Relaxed structures from a DFT study of CH2CHCH2 adsorbed on Si-terminated IrSi(011) (axes b < a < c)

They can include metastable forms and reference structures, such as a clean host or a free molecule. Learned potentials proposed many of the starting structures, and made any amorphous part.

A slab (C3H5Ir48Si48), relaxed in rev-vdW-DF2 with the first 48 atoms held:
104
Lattice="13.176 0 0 -5.5698 11.9409 0 0 0 22.5" pbc="T T F"
Si 6.923 2.416 6
Si -0.296 2.818 6
Si 2.237 5.401 6
Si 8.194 5.803 6
Si -2.449 8.386 6
Si 3.507 8.788 6
Si 6.04 11.371 6
Si -1.179 11.774 6
Ir 0.398 0.6 6.788
Ir 4.62 2.107 6.788
Ir 8.888 3.585 6.788
Ir -0.066 5.092 6.788
Ir 4.201 6.571 6.788
Ir 8.423 8.078 6.788
Ir -0.485 9.556 6.788
Ir 3.737 11.063 6.788
Ir 6.696 0.194 7.05
Ir 10.963 1.672 7.05
Ir 2.009 3.179 7.05
Ir 6.277 4.657 7.05
Ir -2.677 6.164 7.05
Ir 1.59 7.643 7.05
Ir 5.812 9.15 7.05
Ir -3.096 10.628 7.05
Si 2.703 0.961 7.837
Si 8.66 1.364 7.837
Si 11.193 3.947 7.837
Si 3.973 4.349 7.837
Si 6.506 6.932 7.837
Si -0.713 7.334 7.837
Si 1.82 9.917 7.837
Si 7.777 10.319 7.837
Si 12.434 0.724 8.916
Si 5.215 1.126 8.916
Si 7.747 3.709 8.916
Si 0.528 4.111 8.916
Si 3.061 6.694 8.916
Si 9.018 7.096 8.916
Si -1.625 9.68 8.916
Si 4.331 10.082 8.916
Ir 10.131 0.415 9.704
Ir 1.222 1.894 9.704
Ir 5.444 3.401 9.704
Ir 9.712 4.879 9.704
Ir 0.758 6.386 9.704
Ir 5.025 7.864 9.704
Ir -3.929 9.371 9.704
Ir 0.339 10.849 9.704
Ir 7.522 1.506 9.936
Ir -1.37 2.976 9.9
Ir 2.836 4.486 9.911
Ir 7.114 5.958 9.907
Ir -1.852 7.467 9.91
Ir 2.425 8.937 9.901
Ir 6.637 10.459 9.905
Ir -2.255 11.931 9.904
Si 3.51 2.267 10.734
Si 9.536 2.64 10.706
Si 4.821 5.63 10.736
Si 7.318 8.237 10.733
Si 0.135 8.621 10.731
Si 2.613 11.234 10.726
Si -4.558 11.608 10.724
Si -1.176 5.254 10.751
Si 0.102 2.132 11.88
Si 6.117 2.479 11.86
Si 8.6 5.119 11.884
Si 1.443 5.458 11.887
Si 3.898 8.074 11.871
Si -3.236 8.436 11.879
Si -0.73 11.051 11.919
Si 5.213 11.453 11.91
Ir -3.08 10.787 12.544
Ir 6.831 0.286 12.625
Ir 10.972 1.83 12.56
Ir 2.158 3.249 12.588
Ir 6.292 4.815 12.578
Ir -2.531 6.23 12.605
Ir 1.588 7.793 12.554
Ir 5.951 9.226 12.55
Ir 8.361 2.841 12.699
Ir 3.287 10.255 12.708
Ir 4.188 1.323 12.789
Ir -0.494 4.314 12.805
Ir 3.688 5.845 12.798
Ir 7.993 7.306 12.802
Ir -1.006 8.825 12.759
Ir 7.478 11.818 12.784
Si 1.851 1.029 13.401
Si 4.409 3.606 13.406
Si 10.327 3.991 13.408
Si -0.273 6.599 13.423
Si 5.663 7.012 13.4
Si 8.211 9.59 13.389
Si 9.108 0.601 13.581
Si 1.005 9.957 13.601
C 6.906 0.235 14.882
H 6.203 1.038 15.137
C 8.34 0.568 15.318
C 0.839 10.791 15.296
H -0.23 10.807 15.563
H 8.408 1.565 15.781
H 3.201 11.762 16.002
H 1.409 10.338 16.122

A slab (C3H5Ir48Si48), relaxed in rev-vdW-DF2 with the first 48 atoms held:
104
Lattice="13.176 0 0 -5.5698 11.9409 0 0 0 22.5" pbc="T T F"
Si 6.923 2.416 6
Si -0.296 2.818 6
Si 2.237 5.401 6
Si 8.194 5.803 6
Si -2.449 8.386 6
Si 3.507 8.788 6
Si 6.04 11.371 6
Si -1.179 11.774 6
Ir 0.398 0.6 6.788
Ir 4.62 2.107 6.788
Ir 8.888 3.585 6.788
Ir -0.066 5.092 6.788
Ir 4.201 6.571 6.788
Ir 8.423 8.078 6.788
Ir -0.485 9.556 6.788
Ir 3.737 11.063 6.788
Ir 6.696 0.194 7.05
Ir 10.963 1.672 7.05
Ir 2.009 3.179 7.05
Ir 6.277 4.657 7.05
Ir -2.677 6.164 7.05
Ir 1.59 7.643 7.05
Ir 5.812 9.15 7.05
Ir -3.096 10.628 7.05
Si 2.703 0.961 7.837
Si 8.66 1.364 7.837
Si 11.193 3.947 7.837
Si 3.973 4.349 7.837
Si 6.506 6.932 7.837
Si -0.713 7.334 7.837
Si 1.82 9.917 7.837
Si 7.777 10.319 7.837
Si 12.434 0.724 8.916
Si 5.215 1.126 8.916
Si 7.747 3.709 8.916
Si 0.528 4.111 8.916
Si 3.061 6.694 8.916
Si 9.018 7.096 8.916
Si -1.625 9.68 8.916
Si 4.331 10.082 8.916
Ir 10.131 0.415 9.704
Ir 1.222 1.894 9.704
Ir 5.444 3.401 9.704
Ir 9.712 4.879 9.704
Ir 0.758 6.386 9.704
Ir 5.025 7.864 9.704
Ir -3.929 9.371 9.704
Ir 0.339 10.849 9.704
Ir 7.535 1.529 9.948
Ir -1.362 2.975 9.881
Ir 2.832 4.488 9.907
Ir 7.114 5.954 9.905
Ir -1.849 7.476 9.901
Ir 2.421 8.943 9.91
Ir 6.636 10.457 9.905
Ir -2.264 11.925 9.912
Si 3.492 2.269 10.727
Si 9.548 2.646 10.695
Si -1.175 5.255 10.715
Si 4.81 5.639 10.728
Si 7.315 8.236 10.72
Si 0.131 8.612 10.749
Si 2.644 11.215 10.734
Si -4.559 11.6 10.728
Si 0.085 2.099 11.863
Si 6.046 2.43 11.853
Si 8.598 5.035 11.925
Si 1.428 5.465 11.887
Si 3.877 8.089 11.885
Si -3.251 8.434 11.875
Si -0.822 11.049 11.884
Si 5.194 11.429 11.918
Ir 6.804 0.205 12.494
Ir 10.934 1.83 12.479
Ir 6.255 4.79 12.543
Ir -2.548 6.204 12.52
Ir 2.128 3.242 12.571
Ir 1.576 7.795 12.598
Ir 5.946 9.206 12.553
Ir -3.118 10.771 12.585
Ir 8.252 2.746 12.696
Ir -0.521 4.278 12.748
Ir 4.149 1.308 12.786
Ir 3.664 5.84 12.788
Ir 7.984 7.261 12.765
Ir -1.029 8.813 12.799
Ir 3.292 10.281 12.797
Ir 7.451 11.801 12.77
Si 1.814 1.025 13.41
Si 4.373 3.598 13.406
Si -0.322 6.556 13.405
Si 5.652 6.99 13.383
Si 8.187 9.55 13.4
Si 0.949 9.987 13.432
Si 10.368 3.942 13.539
Si 9.086 0.624 13.597
C 8.532 2.807 14.947
H 7.497 3.116 15.149
C 8.841 1.375 15.345
C 9.575 3.846 15.269
H 9.13 4.83 15.487
H 7.974 0.886 15.815
H 9.726 1.28 15.991
H 10.268 3.562 16.074
